Relaxed structures: P63/mmc AuSn(10-11) on P42/mnm ZnSb2O6(100)

3 cells of AuSn(10-11) on 2 of ZnSb2O6(100), with [01-1-1] along [001]; the film is strained by +1.3% and −2.1% in the plane and +0.7% along its normal. The learned potential PET-MAD placed the film on the substrate, for up to three pairs of terminations. DFT then relaxed up to 6 Å on each side of the interface, with the rest of the substrate held and the rest of the film rigid, and the same atoms of each slab alone.

The interface (24 Au, 96 O, 32 Sb, 24 Sn and 16 Zn atoms), relaxed in r2SCAN+rVV10:
192
Lattice="0 9.299 0 -9.3351 0 0 0 0 44.8" pbc="T T F"
O -6.393 2.947 6.88
O -1.725 2.947 6.88
O -6.387 6.352 6.881
O -1.719 6.352 6.881
O -6.223 0 7.042
O -1.555 0 7.042
Zn -6.763 4.65 7.719
Zn -2.095 4.65 7.719
Sb -6.948 1.566 8.029
Sb -2.281 1.566 8.029
Sb -6.947 7.731 8.029
Sb -2.28 7.731 8.029
O -8.048 0 8.744
O -3.381 0 8.744
O -8.093 3.003 8.823
O -3.426 3.003 8.823
O -8.093 6.295 8.821
O -3.425 6.295 8.821
O -5.625 4.65 9.447
O -0.957 4.65 9.447
O -5.669 1.577 9.493
O -1.002 1.577 9.493
O -5.67 7.724 9.494
O -1.003 7.724 9.494
Sb -4.685 3.098 10.328
Sb -0.017 3.098 10.328
Sb -4.685 6.203 10.327
Sb -0.017 6.203 10.327
Zn -9.304 0.002 10.381
Zn -4.637 0.002 10.381
O -8.449 4.651 11.199
O -3.781 4.651 11.199
O -8.39 7.689 11.25
O -3.722 7.689 11.25
O -8.39 1.612 11.25
O -3.723 1.612 11.25
O -6.107 0.001 11.805
O -1.44 0.001 11.805
O -6.064 3.051 11.762
O -1.397 3.051 11.762
O -6.064 6.248 11.763
O -1.396 6.248 11.763
Sb -7.001 1.559 12.68
Sb -2.334 1.559 12.68
Zn -7.001 4.65 12.68
Zn -2.334 4.65 12.68
Sb -7.001 7.74 12.68
Sb -2.334 7.74 12.68
O -7.886 0 13.565
O -3.218 0 13.565
O -7.931 3.04 13.61
O -3.264 3.04 13.61
O -7.931 6.259 13.61
O -3.264 6.259 13.61
O -5.598 1.609 14.084
O -0.93 1.609 14.084
O -5.552 4.65 14.129
O -0.885 4.65 14.129
O -5.598 7.689 14.084
O -0.93 7.689 14.084
Zn -4.668 0 15.014
Zn 0 0 15.014
Sb -4.668 3.091 15.014
Sb 0 3.091 15.014
Sb -4.668 6.208 15.014
Sb 0 6.208 15.014
O -8.405 1.609 15.944
O -3.737 1.609 15.944
O -8.45 4.65 15.898
O -3.783 4.65 15.898
O -8.405 7.689 15.944
O -3.737 7.689 15.944
O -6.071 3.04 16.417
O -1.404 3.04 16.417
O -6.071 6.259 16.417
O -1.404 6.259 16.417
O -6.117 0 16.463
O -1.449 0 16.463
Sb -7.001 1.559 17.348
Sb -2.334 1.559 17.348
Zn -7.001 4.65 17.348
Zn -2.334 4.65 17.348
Sb -7.001 7.74 17.348
Sb -2.334 7.74 17.348
O -7.886 0 18.232
O -3.218 0 18.232
O -7.931 3.04 18.277
O -3.264 3.04 18.277
O -7.931 6.259 18.277
O -3.264 6.259 18.277
O -5.598 1.609 18.751
O -0.93 1.609 18.751
O -5.552 4.65 18.797
O -0.885 4.65 18.797
O -5.598 7.689 18.751
O -0.93 7.689 18.751
Zn -4.668 0 19.681
Zn 0 0 19.681
Sb -4.668 3.091 19.681
Sb 0 3.091 19.681
Sb -4.668 6.208 19.681
Sb 0 6.208 19.681
O -8.402 1.618 20.605
O -3.75 1.615 20.634
O -8.451 4.646 20.571
O -3.781 4.65 20.586
O -8.439 7.708 20.585
O -3.724 7.684 20.597
O -1.453 0.037 21.097
O -6.049 3.043 21.112
O -1.405 3.031 21.111
O -1.374 6.244 21.1
O -6.111 6.257 21.054
O -6.152 9.276 21.092
Sb -6.981 1.539 21.988
Sb -7.067 7.733 21.987
Sb -2.277 7.766 21.958
Sb -2.352 1.56 22.051
Zn -2.289 4.613 22.055
Zn -7.017 4.669 22.052
O -7.923 0.016 22.884
O -8.029 6.3 22.928
O -3.181 6.294 22.91
O -3.245 9.255 22.856
O -7.875 3.003 22.957
O -3.287 2.982 23.065
O -5.619 7.673 23.304
O -5.679 1.483 23.482
O -0.971 1.542 23.473
O -0.803 4.567 23.483
O -5.582 4.72 23.497
O -0.999 7.766 23.467
Sb -4.622 6.198 24.173
Zn -4.698 9.193 24.23
Zn -0.051 9.294 24.327
Sb -9.245 3.069 24.37
Sb -4.688 2.914 24.535
Sb -0.002 6.248 24.467
O -8.033 4.792 25.188
O -3.52 5.031 25.298
O -8.249 7.795 25.254
O -3.792 1.212 25.385
O -4.582 7.59 25.524
O -0.102 0.558 26.41
Sn -1.979 5.441 26.715
Sn -7.604 4.668 27.198
Sn -8.267 8.353 27.2
Sn -3.701 1.07 27.412
Au -6.439 2.242 27.647
Sn -0.159 2.251 27.628
Au -4.967 4.565 27.627
Sn -4.603 7.193 27.598
Au -2.061 8.051 27.726
Au -2.603 3.309 28.547
Au -6.088 9.1 28.749
Au -9.076 6.274 28.812
Au -1.084 1.538 30.342
Sn -7.539 1.673 30.288
Sn -4.447 4.753 30.325
Sn -1.343 7.953 30.382
Au -7.444 4.553 30.538
Au -4.29 7.713 30.559
Sn -0.891 4.348 30.658
Sn -3.856 1.202 30.805
Sn -7.079 7.317 30.773
Au -5.693 2.96 32.075
Au -2.582 6.059 32.075
Au -8.805 9.159 32.075
Sn -1.226 1.599 33.423
Sn -7.449 4.699 33.423
Sn -4.338 7.799 33.423
Au -4.059 1.326 33.644
Au -0.947 4.426 33.644
Au -7.17 7.526 33.644
Sn -6.876 1.037 33.818
Sn -3.764 4.137 33.818
Sn -0.652 7.236 33.818
Au -8.617 2.769 35.182
Au -5.505 5.869 35.182
Au -2.394 8.968 35.182
Sn -4.193 1.441 36.495
Sn -1.081 4.541 36.495
Sn -7.304 7.641 36.495
Au -6.987 1.132 36.748
Au -3.876 4.232 36.748
Au -0.764 7.332 36.748
Sn -0.368 0.748 37.04
Sn -6.592 3.847 37.04
Sn -3.48 6.947 37.04
Au -2.113 2.471 37.946
Au -8.337 5.57 37.946
Au -5.225 8.67 37.946

The strained slab of P63/mmc AuSn(10-11) alone (24 Au and 24 Sn atoms), relaxed in r2SCAN+rVV10:
48
Lattice="0 9.299 0 -9.3351 0 0 0 0 24" pbc="T T F"
Sn -4.89 1.803 6.551
Sn -1.777 4.902 6.55
Sn -8.002 8.002 6.551
Sn -1.086 1.094 7.021
Au -7.774 1.549 6.998
Sn -7.31 4.194 7.019
Au -4.663 4.648 6.998
Sn -4.197 7.293 7.022
Au -1.55 7.748 6.998
Au -2.813 2.852 8.248
Au -9.037 5.952 8.249
Au -5.925 9.051 8.247
Sn -7.622 1.471 9.768
Sn -4.511 4.571 9.768
Sn -1.4 7.671 9.768
Au -1.169 1.222 9.909
Au -7.391 4.321 9.908
Au -4.28 7.421 9.91
Sn -4.04 0.98 10.04
Sn -0.928 4.079 10.041
Sn -7.151 7.179 10.04
Au -5.74 2.718 11.51
Au -2.629 5.817 11.51
Au -8.852 8.917 11.51
Sn -1.273 1.357 12.858
Sn -7.496 4.457 12.858
Sn -4.385 7.556 12.858
Au -4.106 1.084 13.079
Au -0.994 4.184 13.079
Au -7.217 7.283 13.079
Sn -6.923 0.795 13.253
Sn -3.811 3.894 13.253
Sn -0.7 6.994 13.253
Au -8.664 2.527 14.617
Au -5.553 5.627 14.617
Au -2.441 8.726 14.617
Sn -4.24 1.199 15.93
Sn -1.128 4.299 15.93
Sn -7.352 7.399 15.93
Au -7.035 0.89 16.183
Au -3.923 3.99 16.183
Au -0.811 7.09 16.183
Sn -0.415 0.505 16.475
Sn -6.639 3.605 16.475
Sn -3.527 6.705 16.475
Au -2.16 2.228 17.381
Au -8.384 5.328 17.381
Au -5.272 8.428 17.381

The interface (24 Au, 96 O, 32 Sb, 24 Sn and 16 Zn atoms), relaxed in r2SCAN+rVV10:
192
Lattice="0 9.299 0 -9.3351 0 0 0 0 44.8" pbc="T T F"
O -6.393 2.947 6.976
O -1.725 2.947 6.976
O -6.387 6.352 6.977
O -1.719 6.352 6.977
O -6.223 0 7.138
O -1.555 0 7.138
Zn -6.763 4.65 7.815
Zn -2.095 4.65 7.815
Sb -6.948 1.566 8.125
Sb -2.281 1.566 8.125
Sb -6.947 7.731 8.124
Sb -2.28 7.731 8.124
O -8.048 0 8.84
O -3.381 0 8.84
O -8.093 3.003 8.918
O -3.426 3.003 8.918
O -8.093 6.295 8.917
O -3.425 6.295 8.917
O -5.625 4.65 9.543
O -0.957 4.65 9.543
O -5.669 1.577 9.589
O -1.002 1.577 9.589
O -5.67 7.724 9.59
O -1.003 7.724 9.59
Sb -4.685 3.098 10.424
Sb -0.017 3.098 10.424
Sb -4.685 6.203 10.423
Sb -0.017 6.203 10.423
Zn -9.304 0.002 10.477
Zn -4.637 0.002 10.477
O -8.39 1.612 11.346
O -3.723 1.612 11.346
O -8.449 4.651 11.295
O -3.781 4.651 11.295
O -8.39 7.689 11.345
O -3.722 7.689 11.345
O -6.107 0.001 11.901
O -1.44 0.001 11.901
O -6.064 3.051 11.857
O -1.397 3.051 11.857
O -6.064 6.248 11.859
O -1.396 6.248 11.859
Sb -7.001 1.559 12.776
Sb -2.334 1.559 12.776
Zn -7.001 4.65 12.776
Zn -2.334 4.65 12.776
Sb -7.001 7.74 12.776
Sb -2.334 7.74 12.776
O -7.886 0 13.66
O -3.218 0 13.66
O -7.931 3.04 13.706
O -3.264 3.04 13.706
O -7.931 6.259 13.706
O -3.264 6.259 13.706
O -5.598 1.609 14.179
O -0.93 1.609 14.179
O -5.552 4.65 14.225
O -0.885 4.65 14.225
O -5.598 7.689 14.179
O -0.93 7.689 14.179
Zn -4.668 0 15.109
Zn 0 0 15.109
Sb -4.668 3.091 15.109
Sb 0 3.091 15.109
Sb -4.668 6.208 15.109
Sb 0 6.208 15.109
O -8.405 1.609 16.039
O -3.737 1.609 16.039
O -8.45 4.65 15.994
O -3.783 4.65 15.994
O -8.405 7.689 16.039
O -3.737 7.689 16.039
O -6.071 3.04 16.513
O -1.404 3.04 16.513
O -6.071 6.259 16.513
O -1.404 6.259 16.513
O -6.117 0 16.559
O -1.449 0 16.559
Sb -7.001 1.559 17.443
Sb -2.334 1.559 17.443
Zn -7.001 4.65 17.443
Zn -2.334 4.65 17.443
Sb -7.001 7.74 17.443
Sb -2.334 7.74 17.443
O -7.886 0 18.328
O -3.218 0 18.328
O -7.931 3.04 18.373
O -3.264 3.04 18.373
O -7.931 6.259 18.373
O -3.264 6.259 18.373
O -5.598 1.609 18.847
O -0.93 1.609 18.847
O -5.598 7.689 18.847
O -0.93 7.689 18.847
O -5.552 4.65 18.892
O -0.885 4.65 18.892
Zn -4.668 0 19.777
Zn 0 0 19.777
Sb -4.668 3.091 19.777
Sb 0 3.091 19.777
Sb -4.668 6.208 19.777
Sb 0 6.208 19.777
O -8.42 1.607 20.687
O -3.705 1.623 20.698
O -8.444 4.655 20.658
O -3.782 4.651 20.678
O -8.387 7.69 20.668
O -3.744 7.686 20.713
O -6.114 0.053 21.205
O -6.08 3.047 21.18
O -1.365 3.06 21.216
O -6.048 6.257 21.197
O -1.393 6.259 21.238
O -1.43 9.246 21.247
Sb -6.977 7.779 22.044
Sb -2.265 1.537 22.086
Sb -7.056 1.587 22.105
Zn -6.976 4.641 22.112
Zn -2.334 4.679 22.171
Sb -2.39 7.72 22.163
O -3.257 0.042 22.948
O -7.951 9.289 22.902
O -3.225 3.01 23.017
O -8.012 3.06 23.022
O -7.912 6.289 22.971
O -3.384 6.295 23.128
O -5.672 1.65 23.509
O -1.021 1.559 23.631
O -1.017 7.682 23.605
O -5.742 7.796 23.564
O -5.611 4.604 23.661
O -0.989 4.675 23.739
Zn -4.702 0.102 24.315
Sb -4.6 3.128 24.34
Sb -9.252 6.185 24.338
Zn -9.236 9.285 24.441
Sb -9.235 2.99 24.625
Sb -4.766 6.376 24.649
O -8.276 1.446 25.337
O -3.852 7.986 25.342
O -3.592 4.512 25.36
O -8.323 4.774 25.355
O -8.802 7.627 25.569
O -4.363 1.745 25.659
Au -6.332 5.618 26.819
Sn -2.487 4.375 27.173
Au -0.65 2.513 27.251
Au -3.221 8.659 27.279
Sn -8.195 7.422 27.606
Sn -5.025 1.299 27.693
Au -7.82 0.853 28.224
Au -1.556 6.715 28.228
Sn -7.614 3.648 28.402
Au -4.85 3.878 28.518
Sn -1.215 0.27 28.682
Sn -4.473 6.633 28.66
Au -2.902 2.358 29.755
Au -6.171 8.533 29.826
Au -9.15 5.442 29.858
Sn -7.862 0.959 31.171
Sn -1.642 7.113 31.16
Sn -4.728 4.052 31.257
Au -1.377 0.672 31.425
Au -7.553 3.773 31.359
Au -4.477 6.965 31.493
Sn -4.206 0.476 31.567
Sn -1.06 3.509 31.609
Sn -7.284 6.616 31.649
Au -5.973 2.147 32.969
Au -2.861 5.247 32.969
Au -9.085 8.346 32.969
Sn -1.49 0.764 34.38
Sn -7.713 3.864 34.38
Sn -4.601 6.963 34.38
Au -4.326 0.498 34.548
Au -1.215 3.598 34.548
Au -7.438 6.698 34.548
Sn -7.152 0.221 34.716
Sn -4.04 3.32 34.716
Sn -0.929 6.42 34.716
Au -8.887 1.936 36.145
Au -5.775 5.035 36.145
Au -2.663 8.135 36.145
Au -7.099 0.102 37.536
Sn -4.43 0.535 37.489
Au -3.987 3.202 37.536
Sn -1.319 3.635 37.489
Au -0.876 6.302 37.536
Sn -7.542 6.735 37.489
Sn -6.854 2.994 37.854
Sn -3.742 6.094 37.854
Sn -0.63 9.193 37.854

The strained slab of P63/mmc AuSn(10-11) alone (24 Au and 24 Sn atoms), relaxed in r2SCAN+rVV10:
48
Lattice="0 9.299 0 -9.3351 0 0 0 0 24" pbc="T T F"
Au -0.075 2.681 6.635
Au -6.298 5.781 6.636
Au -3.187 8.88 6.636
Sn -4.967 1.339 7.388
Sn -1.855 4.439 7.388
Sn -8.078 7.538 7.389
Au -7.663 0.931 7.865
Au -4.551 4.03 7.865
Au -1.439 7.13 7.865
Sn -1.11 0.609 8.027
Sn -7.333 3.709 8.027
Sn -4.221 6.808 8.029
Au -2.889 2.374 9.306
Au -9.113 5.473 9.306
Au -6.001 8.573 9.306
Sn -7.762 1.015 10.731
Sn -4.65 4.114 10.731
Sn -1.539 7.213 10.731
Au -1.274 0.756 10.912
Au -7.497 3.857 10.913
Au -4.386 6.956 10.913
Sn -4.127 0.505 11.06
Sn -1.015 3.604 11.061
Sn -7.239 6.704 11.059
Au -5.868 2.228 12.481
Au -2.757 5.327 12.481
Au -8.98 8.427 12.481
Sn -1.385 0.845 13.891
Sn -7.609 3.944 13.891
Sn -4.497 7.044 13.891
Au -4.222 0.579 14.06
Au -1.11 3.678 14.06
Au -7.333 6.778 14.06
Sn -7.047 0.301 14.227
Sn -3.936 3.401 14.227
Sn -0.824 6.5 14.227
Au -8.782 2.016 15.657
Au -5.67 5.116 15.657
Au -2.559 8.216 15.657
Au -6.995 0.183 17.048
Sn -4.326 0.616 17.001
Au -3.883 3.282 17.048
Sn -1.214 3.715 17.001
Au -0.771 6.382 17.048
Sn -7.438 6.815 17.001
Sn -6.749 3.074 17.366
Sn -3.638 6.174 17.366
Sn -0.526 9.274 17.366
